Relaxed structures: C2221 Y3TaO7(010) on Pcca BiGaO3(001)

1 cell of Y3TaO7(010) on 2 of BiGaO3(001), with [100] along [1-10]; the film is strained by +2.9% and −2.2% in the plane and −0.1% along its normal. The learned potential PET-MAD placed the film on the substrate, for up to three pairs of terminations. DFT then relaxed up to 6 Å on each side of the interface, with the rest of the substrate held and the rest of the film rigid, and the same atoms of each slab alone.

The interface (16 Bi, 16 Ga, 104 O, 8 Ta and 24 Y atoms), relaxed in r2SCAN+rVV10:
168
Lattice="5.1431 5.4134 0 -5.1431 5.4134 0 0 0 56" pbc="T T F"
O -1.746 3.028 6.704
O -1.746 8.441 6.704
Bi -0.274 4.145 7.714
Bi -0.274 9.559 7.714
Ga -2.434 7.453 8.045
Ga 2.709 7.453 8.045
O 0.915 2.176 8.361
O 0.915 7.589 8.361
O -1.512 5.956 8.633
O 3.631 5.956 8.633
O -1.524 3.261 9.33
O -1.524 8.675 9.33
O -4.262 4.848 9.825
O 0.881 4.848 9.825
Bi -0.081 1.34 10.132
Bi -0.081 6.753 10.132
Ga -2.691 4.161 10.474
Ga 2.452 4.161 10.474
O 1.88 2.678 11.488
O -1.83 5.403 11.548
O 3.313 5.403 11.548
O 1.88 8.091 11.488
Ga -2.572 6.767 12.601
Ga 2.572 6.767 12.601
Bi 0 4.06 12.866
Bi 0 9.473 12.866
O -1.187 2.194 13.487
O -3.956 5.926 13.487
O 1.187 5.926 13.487
O -1.187 7.608 13.487
O 1.187 3.219 14.495
O -1.187 4.901 14.495
O 3.956 4.901 14.495
O 1.187 8.632 14.495
Bi 0 1.353 15.116
Bi 0 6.767 15.116
Ga -2.572 4.06 15.381
Ga 2.572 4.06 15.381
O -1.854 2.707 16.46
O -3.289 5.413 16.46
O 1.854 5.413 16.46
O -1.854 8.12 16.46
Ga -2.572 6.767 17.54
Ga 2.572 6.767 17.54
Bi 0 4.06 17.805
Bi 0 9.473 17.805
O 1.187 2.194 18.426
O -1.187 5.926 18.426
O 3.956 5.926 18.426
O 1.187 7.608 18.426
O -1.187 3.219 19.433
O -3.956 4.901 19.433
O 1.187 4.901 19.433
O -1.187 8.632 19.433
Bi 0 1.353 20.055
Bi 0 6.767 20.055
Ga -2.572 4.06 20.32
Ga 2.572 4.06 20.32
O 1.867 8.059 21.321
O 1.792 2.732 21.391
O 3.315 5.348 21.419
O -1.943 5.399 21.472
Ga 2.654 6.783 22.41
Ga -2.516 6.89 22.463
Bi 0.046 9.378 22.728
Bi 0.086 4.199 22.85
O -0.979 2.153 23.118
O -1.041 7.649 23.218
O 1.304 6.017 23.387
O -3.681 6.024 23.654
O 4.171 4.945 24.336
O 1.463 8.66 24.326
O 1.34 3.298 24.401
O -1.021 4.892 24.618
Ga -2.82 4.792 24.858
Bi -0.126 1.48 24.964
Bi 0.516 6.766 25.244
Ga 2.689 4.245 25.278
O 2.236 5.866 26.009
O -3.66 5.511 26.334
O -1.598 8.593 26.526
Y -2.578 7.035 27.789
Y -0.081 9.716 27.808
O -0.759 5.985 28.469
O 1.143 8.187 28.844
O 1.239 3.147 28.85
O 3.546 5.479 28.928
O -3.867 5.657 28.959
O -1.394 8.317 29.447
Ta -0.053 6.956 29.917
Ta 2.463 4.281 29.996
Y 0.109 1.627 30.206
Y -2.943 4.215 30.347
O 1.179 5.627 30.702
O -1.318 6.065 31.243
O -1.411 2.879 31.308
O 1.551 3.018 31.402
O 0.762 8.182 31.42
O 3.496 4.924 31.526
O -4.055 5.627 31.643
Y -0.042 4.367 32.479
Y 2.385 6.794 32.495
Y -2.768 6.923 32.856
Y -0.049 9.683 32.929
O 1.163 5.585 33.855
O 0.584 2.725 33.961
O -1.51 5.221 34.027
O 3.836 5.957 34.025
O -1.409 8.295 33.959
O 1.74 8.446 33.963
O -3.981 5.588 34.63
Ta -0.116 1.534 35.315
Ta -2.705 4.226 35.316
Y 2.59 4.382 35.306
Y -0.266 6.791 35.305
O -1.408 2.883 36.016
O 1.048 2.327 36.636
O -1.79 5.47 36.604
O 4.113 5.704 36.602
O 1.281 8.851 36.64
O 1.162 5.588 36.652
O -1.406 8.293 36.763
Y -0.173 4.107 37.743
Y 2.494 7.068 37.743
Y -2.568 6.996 38.105
Y -0.253 9.591 38.108
O -1.408 2.879 39.083
O 3.156 5.432 39.189
O -3.981 5.588 39.187
O -0.832 5.739 39.191
O 1.264 3.25 39.253
O 1.062 7.928 39.255
O -1.41 8.294 39.858
Y 0.018 1.675 40.534
Y -2.837 4.085 40.534
Ta 2.455 4.241 40.543
Ta -0.134 6.933 40.544
O 1.163 5.59 41.244
O 1.542 2.997 41.831
O 0.781 8.177 41.832
O -1.409 2.881 41.88
O 3.619 5.034 41.864
O -1.291 6.144 41.868
O -3.978 5.586 41.991
Y -0.112 4.333 42.992
Y 2.437 6.842 42.991
Y 0.008 9.71 43.349
Y -2.823 6.879 43.35
O 0.513 2.648 44.323
O 1.821 8.532 44.318
O 1.163 5.588 44.4
O -1.522 5.235 44.46
O 3.851 5.945 44.456
O -1.408 8.293 44.656
O -3.978 5.588 45.092
Ta -0.04 1.536 45.821
Ta -2.777 4.221 45.823
Y 2.562 4.509 45.753
Y -0.242 6.662 45.757
O -1.409 2.881 46.383
O 1.149 2.592 46.916
O 1.176 8.582 46.915
O -1.7 5.384 47.026
O 4.024 5.787 47.021
O 1.162 5.584 47.28
Y -0.237 3.998 48.004
Y 2.561 7.172 48
O -1.413 2.88 49.285

The strained slab of C2221 Y3TaO7(010) alone (56 O, 8 Ta and 24 Y atoms), relaxed in r2SCAN+rVV10:
88
Lattice="5.1431 5.4134 0 -5.1431 5.4134 0 0 0 35.84" pbc="T T F"
O -1.302 8.417 6.579
Y -2.487 7.218 7.764
Y -0.209 9.531 7.918
O -3.912 5.684 8.582
O 1.233 3.18 8.845
O -1.071 5.81 8.803
O 3.467 5.464 8.934
O 1.162 8.095 8.993
O -1.4 8.31 9.465
Ta 2.422 4.271 10.045
Ta -0.035 6.978 10.036
Y 0.067 1.586 10.095
Y -2.577 4.544 10.071
O 1.144 5.579 10.735
O -1.433 2.895 11.183
O 1.541 2.975 11.392
O -4.019 5.574 11.443
O -1.339 5.991 11.366
O 3.492 4.943 11.531
O 0.524 7.988 11.586
Y -0.059 4.34 12.499
Y 2.367 6.817 12.486
Y -2.777 6.893 12.849
Y -0.036 9.686 12.885
O 1.16 5.583 13.846
O -1.413 8.292 13.949
O 0.58 2.723 13.951
O -1.513 5.218 14.017
O 3.832 5.954 14.015
O 1.736 8.443 13.953
O -3.985 5.585 14.62
Ta -0.12 1.531 15.306
Ta -2.709 4.223 15.306
Y 2.586 4.38 15.296
Y -0.269 6.789 15.296
O -1.412 2.88 16.006
O 1.044 2.324 16.626
O -1.794 5.467 16.594
O 1.158 5.585 16.643
O 4.11 5.701 16.593
O 1.277 8.848 16.63
O -1.41 8.29 16.754
Y -0.176 4.104 17.733
Y 2.491 7.065 17.733
Y -2.572 6.994 18.096
Y -0.256 9.589 18.099
O -1.412 2.876 19.074
O 1.26 3.248 19.244
O 3.152 5.43 19.179
O -3.985 5.585 19.177
O -0.836 5.737 19.181
O 1.058 7.925 19.245
O -1.413 8.292 19.849
Y 0.015 1.673 20.524
Y -2.841 4.082 20.524
Ta 2.452 4.238 20.534
Ta -0.137 6.93 20.534
O 1.16 5.587 21.234
O 1.538 2.994 21.821
O 0.778 8.174 21.823
O -1.413 2.878 21.871
O 3.616 5.031 21.855
O -1.294 6.141 21.858
O -3.981 5.584 21.982
Y -0.116 4.33 22.983
Y 2.433 6.84 22.981
Y -2.827 6.876 23.341
Y 0.005 9.708 23.339
O 0.51 2.646 24.313
O 1.817 8.529 24.308
O 1.16 5.586 24.39
O 3.847 5.943 24.446
O -1.526 5.232 24.451
O -1.412 8.29 24.647
O -3.982 5.585 25.082
Y 2.558 4.506 25.743
Y -0.245 6.659 25.748
Ta -0.044 1.534 25.812
Ta -2.781 4.218 25.814
O -1.412 2.878 26.373
O 1.145 2.59 26.906
O 1.173 8.579 26.906
O -1.703 5.381 27.016
O 4.02 5.784 27.012
O 1.158 5.581 27.27
Y -0.241 3.995 27.994
Y 2.558 7.169 27.99
O -1.417 2.877 29.276
